Li2HgGeTe4 (I-42m)

Li2HgGeTe4 was modelled from Cu2HgGeTe4 (I-42m; itself a constructed crystal) by replacing Cu by Li.

We optimised the atoms and lattice with plane-wave r2SCAN, keeping the symmetry. For comparison we relaxed it with the hybrid HSE06, PBEsol and the machine-learned potential SevenNet-0.

Computing times, on virtual CPUs of a shared AMD EPYC server
Method | k-points | One run
r2SCAN | 9×9×9 | 3.5 min on 1 CPU
PBEsol | 9×9×9 | 1.9 min on 1 CPU
HSE06 | 9×9×9 | 58 s on 16 CPUs
SevenNet-0 | n/a | under 1 s on 1 CPU
One run is the wall time to compute the 8-atom cell from scratch, at fixed geometry with those k-points, plus any analysis of its bands, orbitals and charges, which differs between methods.

Spin-orbit coupling is left out of the properties listed below, though the crystal holds Hg and Te.

data_Li2HgGeTe4
_symmetry_space_group_name_H-M 'I-42m'
_symmetry_Int_Tables_number 121
_cell_length_a 6.285
_cell_length_b 6.285
_cell_length_c 12.637
_cell_angle_alpha 90
_cell_angle_beta 90
_cell_angle_gamma 90
loop_
_atom_site_label
_atom_site_fract_x
_atom_site_fract_y
_atom_site_fract_z
Li1 0 0.5 0.25
Ge1 0 0 0.5
Te1 0.2688 0.2688 0.1263
Hg1 0 0 0

Li has 4 Te at 2.72 Å; Hg has 4 Te at 2.87 Å; Ge has 4 Te at 2.60 Å.

At 0 K, r2SCAN finds no imaginary vibration at the zone centre.

Property | Method and value
Band gap (eV) | r2SCAN gives 0.80, HSE06 gives 1.23, PBEsol gives 0.47
Formation energy (eV/atom) | r2SCAN gives −0.520, HSE06 gives −0.541, PBEsol gives −0.400, SevenNet-0 gives −0.461
Volume per atom (Å³) | r2SCAN gives 31.20, HSE06 gives 31.03, PBEsol gives 30.22, SevenNet-0 gives 31.80
Bulk modulus (GPa) | PBEsol gives 29, SevenNet-0 gives 23
Harmonic-mean hole mass (m_e) | r2SCAN gives 0.30, HSE06 gives 0.31, PBEsol gives 0.21
Shear modulus (GPa) | PBEsol gives 9, SevenNet-0 gives 7
Debye temperature from elasticity (K) | PBEsol gives 138, SevenNet-0 gives 126

In r2SCAN the gap is direct; the valence edge is mainly Te p.